Relaxed surfaces of CsK2Sc9Te12 (P-3m1)

Miller indices refer to the conventional cell with roughly a = 4.2 Å, c = 44.9 Å. A slab's termination, or an adsorbate's site, needn't be the most stable one. Unless it was free, the lattice is the bulk crystal's, which may come from another functional.

A (0001) slab (2 Cs, 4 K, 18 Sc and 24 Te atoms), relaxed in r2SCAN+rVV10:
48
Lattice="4.2473 0 0 0 7.3565 0 0 0 61.2905" pbc="T T F"
Cs 0 0.036 8.387
Te 0 4.867 10.941
Te 2.124 1.26 10.993
Sc 0 2.474 12.548
Sc 2.124 6.105 12.499
Te 0 7.352 14.248
Te 2.124 3.683 14.27
Sc 0 2.447 15.922
Sc 2.124 6.135 15.918
Te 2.124 1.225 17.579
Te 0 4.905 17.577
Sc 0 2.454 19.289
Sc 2.124 6.129 19.288
Te 0 0 20.866
Te 2.124 3.678 20.868
K 2.124 1.226 23.281
K 0 4.905 23.282
Te 0 2.452 25.696
Te 2.124 6.131 25.696
Sc 0 0 27.274
Sc 2.124 3.678 27.274
Te 2.124 1.226 28.987
Te 0 4.904 28.987
Sc 0 0 30.645
Sc 2.124 3.678 30.645
Te 0 2.452 32.303
Te 2.124 6.13 32.303
Sc 0 0 34.016
Sc 2.124 3.678 34.016
Te 2.124 1.226 35.595
Te 0 4.904 35.594
K 0 2.453 38.009
K 2.124 6.13 38.009
Te 0 0 40.423
Te 2.124 3.678 40.424
Sc 2.124 1.224 42.001
Sc 0 4.906 42.002
Te 0 2.453 43.712
Te 2.124 6.13 43.714
Sc 2.124 1.231 45.369
Sc 0 4.9 45.373
Te 2.124 3.683 47.042
Te 0 7.352 47.02
Sc 2.124 1.204 48.742
Sc 0 4.93 48.792
Te 0 2.418 50.297
Te 2.124 6.168 50.35
Cs 2.124 3.642 52.903

A (0001) slab with K2Sc6Te8 beyond the crystal's formula (2 Cs, 6 K, 24 Sc and 32 Te atoms), relaxed in r2SCAN+rVV10:
64
Lattice="4.2473 0 0 0 7.3565 0 0 0 76" pbc="T T F"
K 2.124 1.239 8.394
Te 0 2.489 10.59
Te 2.124 6.092 10.556
Sc 0 7.333 12.114
Sc 2.124 3.699 12.156
Te 2.124 1.224 13.857
Te 0 4.906 13.876
Sc 0 0.004 15.524
Sc 2.124 3.675 15.528
Te 0 2.452 17.186
Te 2.124 6.132 17.183
Sc 2.124 3.68 18.897
Sc 0 7.355 18.895
Te 2.124 1.226 20.473
Te 0 4.905 20.475
K 0 2.452 22.888
K 2.124 6.131 22.889
Te 0 0 25.301
Te 2.124 3.679 25.301
Sc 2.124 1.226 26.879
Sc 0 4.904 26.879
Te 0 2.452 28.592
Te 2.124 6.131 28.592
Sc 2.124 1.226 30.249
Sc 0 4.905 30.249
Te 0 0 31.908
Te 2.124 3.678 31.908
Sc 2.124 1.226 33.626
Sc 0 4.905 33.626
Te 0 2.452 35.196
Te 2.124 6.13 35.196
Cs 0 0 38
Cs 2.124 3.678 38
Te 2.124 1.226 40.804
Te 0 4.904 40.804
Sc 0 2.452 42.374
Sc 2.124 6.13 42.374
Te 0 0 44.092
Te 2.124 3.678 44.092
Sc 0 2.452 45.751
Sc 2.124 6.13 45.751
Te 2.124 1.226 47.408
Te 0 4.904 47.408
Sc 0 2.452 49.121
Sc 2.124 6.13 49.12
Te 0 0 50.699
Te 2.124 3.678 50.699
K 2.124 1.225 53.111
K 0 4.905 53.112
Te 0 2.452 55.525
Te 2.124 6.13 55.527
Sc 0 0.001 57.105
Sc 2.124 3.676 57.103
Te 2.124 1.225 58.817
Te 0 4.905 58.814
Sc 2.124 3.682 60.471
Sc 0 7.352 60.476
Te 0 2.451 62.124
Te 2.124 6.132 62.143
Sc 2.124 3.658 63.844
Sc 0 0.024 63.886
Te 2.124 1.264 65.444
Te 0 4.868 65.41
K 2.124 6.117 67.606

A (0001) slab with K2Sc9Te12 beyond the crystal's formula (1 Cs, 4 K, 18 Sc and 24 Te atoms), relaxed in r2SCAN+rVV10:
47
Lattice="4.2473 0 0 -2.1237 3.6783 0 0 0 100.5903" pbc="T T F"
Te 2.124 1.226 8.141
Sc 0 2.452 9.58
Te 0 0 11.45
Sc 0 2.452 13.132
Te 2.124 1.226 14.789
Sc 0 2.452 16.494
Te 0 0 18.073
K 2.124 1.226 20.481
Te 0 2.452 22.895
Sc 0 0 24.471
Te 2.124 1.226 26.184
Sc 0 0 27.841
Te 0 2.452 29.498
Sc 0 0 31.21
Te 2.124 1.226 32.787
K 0 2.452 35.196
Te 0 0 37.605
Sc 2.124 1.226 39.182
Te 0 2.452 40.894
Sc 2.124 1.226 42.55
Te 0 0 44.208
Sc 2.124 1.226 45.926
Te 0 2.452 47.495
Cs 0 0 50.295
Te 2.124 1.226 53.096
Sc 0 2.452 54.664
Te 0 0 56.382
Sc 0 2.452 58.04
Te 2.124 1.226 59.697
Sc 0 2.452 61.408
Te 0 0 62.986
K 2.124 1.226 65.394
Te 0 2.452 67.804
Sc 0 0 69.381
Te 2.124 1.226 71.093
Sc 0 0 72.75
Te 0 2.452 74.406
Sc 0 0 76.119
Te 2.124 1.226 77.695
K 0 2.452 80.109
Te 0 0 82.517
Sc 2.124 1.226 84.096
Te 0 2.452 85.802
Sc 2.124 1.226 87.459
Te 0 0 89.14
Sc 2.124 1.226 91.011
Te 0 2.452 92.449

A (0001) slab with CsSc3Te4 beyond the crystal's formula (4 Cs, 6 K, 30 Sc and 40 Te atoms), relaxed in r2SCAN+rVV10:
80
Lattice="4.2473 0 0 0 7.3565 0 0 0 91.4916" pbc="T T F"
K 2.124 6.147 8.393
Te 0 0.04 10.587
Te 2.124 3.643 10.553
Sc 0 4.884 12.111
Sc 2.124 1.25 12.153
Te 0 2.457 13.872
Te 2.124 6.132 13.854
Sc 2.124 1.226 15.525
Sc 0 4.911 15.52
Te 0 0.002 17.183
Te 2.124 3.683 17.181
Sc 2.124 1.231 18.9
Sc 0 4.906 18.898
Te 0 2.455 20.469
Te 2.124 6.134 20.468
Cs 0 0.002 23.274
Cs 2.124 3.682 23.274
Te 2.124 1.229 26.077
Te 0 4.907 26.077
Sc 0 2.454 27.646
Sc 2.124 6.133 27.646
Te 0 0.002 29.365
Te 2.124 3.68 29.365
Sc 0 2.454 31.024
Sc 2.124 6.132 31.024
Te 2.124 1.228 32.681
Te 0 4.906 32.681
Sc 0 2.454 34.393
Sc 2.124 6.132 34.393
Te 0 0.001 35.971
Te 2.124 3.679 35.971
K 2.124 1.227 38.384
K 0 4.905 38.384
Te 0 2.453 40.798
Te 2.124 6.131 40.798
Sc 0 0 42.375
Sc 2.124 3.678 42.375
Te 2.124 1.226 44.088
Te 0 4.905 44.088
Sc 0 0 45.746
Sc 2.124 3.678 45.746
Te 0 2.452 47.403
Te 2.124 6.13 47.403
Sc 0 0 49.116
Sc 2.124 3.678 49.116
Te 2.124 1.226 50.694
Te 0 4.904 50.694
K 0 2.451 53.108
K 2.124 6.13 53.108
Te 2.124 3.677 55.52
Te 0 7.355 55.52
Sc 2.124 1.225 57.098
Sc 0 4.903 57.098
Te 0 2.451 58.811
Te 2.124 6.129 58.811
Sc 2.124 1.224 60.468
Sc 0 4.902 60.468
Te 2.124 3.676 62.127
Te 0 7.354 62.127
Sc 2.124 1.224 63.845
Sc 0 4.902 63.845
Te 0 2.45 65.414
Te 2.124 6.128 65.415
Cs 2.124 3.675 68.218
Cs 0 7.354 68.218
Te 2.124 1.223 71.024
Te 0 4.901 71.022
Sc 0 2.45 72.593
Sc 2.124 6.126 72.592
Te 2.124 3.674 74.31
Te 0 7.354 74.308
Sc 0 2.445 75.971
Sc 2.124 6.131 75.967
Te 2.124 1.225 77.637
Te 0 4.899 77.619
Sc 2.124 6.106 79.338
Sc 0 2.472 79.381
Te 2.124 3.713 80.939
Te 0 7.316 80.905
K 2.124 1.209 83.099

A (0001) slab with CsSc6Te8 beyond the crystal's formula (2 Cs, 2 K, 15 Sc and 20 Te atoms), relaxed in r2SCAN+rVV10:
39
Lattice="4.2473 0 0 -2.1237 3.6783 0 0 0 86.6671" pbc="T T F"
Te 0 0 8.14
Sc 2.124 1.226 9.579
Te 0 2.452 11.449
Sc 2.124 1.226 13.131
Te 0 0 14.788
Sc 2.124 1.226 16.497
Te 0 2.452 18.069
Cs 0 0 20.868
Te 2.124 1.226 23.674
Sc 0 2.452 25.242
Te 0 0 26.961
Sc 0 2.452 28.619
Te 2.124 1.226 30.276
Sc 0 2.452 31.988
Te 0 0 33.566
K 2.124 1.226 35.976
Te 0 2.452 38.387
Sc 0 0 39.964
Te 2.124 1.226 41.676
Sc 0 0 43.334
Te 0 2.452 44.991
Sc 0 0 46.704
Te 2.124 1.226 48.281
K 0 2.452 50.691
Te 0 0 53.101
Sc 2.124 1.226 54.679
Te 0 2.452 56.391
Sc 2.124 1.226 58.048
Te 0 0 59.706
Sc 2.124 1.226 61.425
Te 0 2.452 62.993
Cs 0 0 65.799
Te 2.124 1.226 68.598
Sc 0 2.452 70.17
Te 0 0 71.879
Sc 0 2.452 73.537
Te 2.124 1.226 75.218
Sc 0 2.452 77.088
Te 0 0 78.527

A (0001) slab with Sc3Te4 beyond the crystal's formula (1 Cs, 2 K, 12 Sc and 16 Te atoms), relaxed in r2SCAN+rVV10:
31
Lattice="4.2473 0 0 -2.1237 3.6783 0 0 0 71.1753" pbc="T T F"
Te 0 2.452 8.138
Sc 0 0 9.578
Te 2.124 1.226 11.448
Sc 0 0 13.13
Te 0 2.452 14.787
Sc 0 0 16.492
Te 2.124 1.226 18.072
K 0 2.452 20.478
Te 0 0 22.895
Sc 2.124 1.226 24.47
Te 0 2.452 26.184
Sc 2.124 1.226 27.84
Te 0 0 29.499
Sc 2.124 1.226 31.217
Te 0 2.452 32.786
Cs 0 0 35.588
Te 2.124 1.226 38.389
Sc 0 2.452 39.958
Te 0 0 41.676
Sc 0 2.452 43.335
Te 2.124 1.226 44.992
Sc 0 2.452 46.705
Te 0 0 48.281
K 2.124 1.226 50.697
Te 0 2.452 53.104
Sc 0 0 54.684
Te 2.124 1.226 56.389
Sc 0 0 58.045
Te 0 2.452 59.727
Sc 0 0 61.598
Te 2.124 1.226 63.037
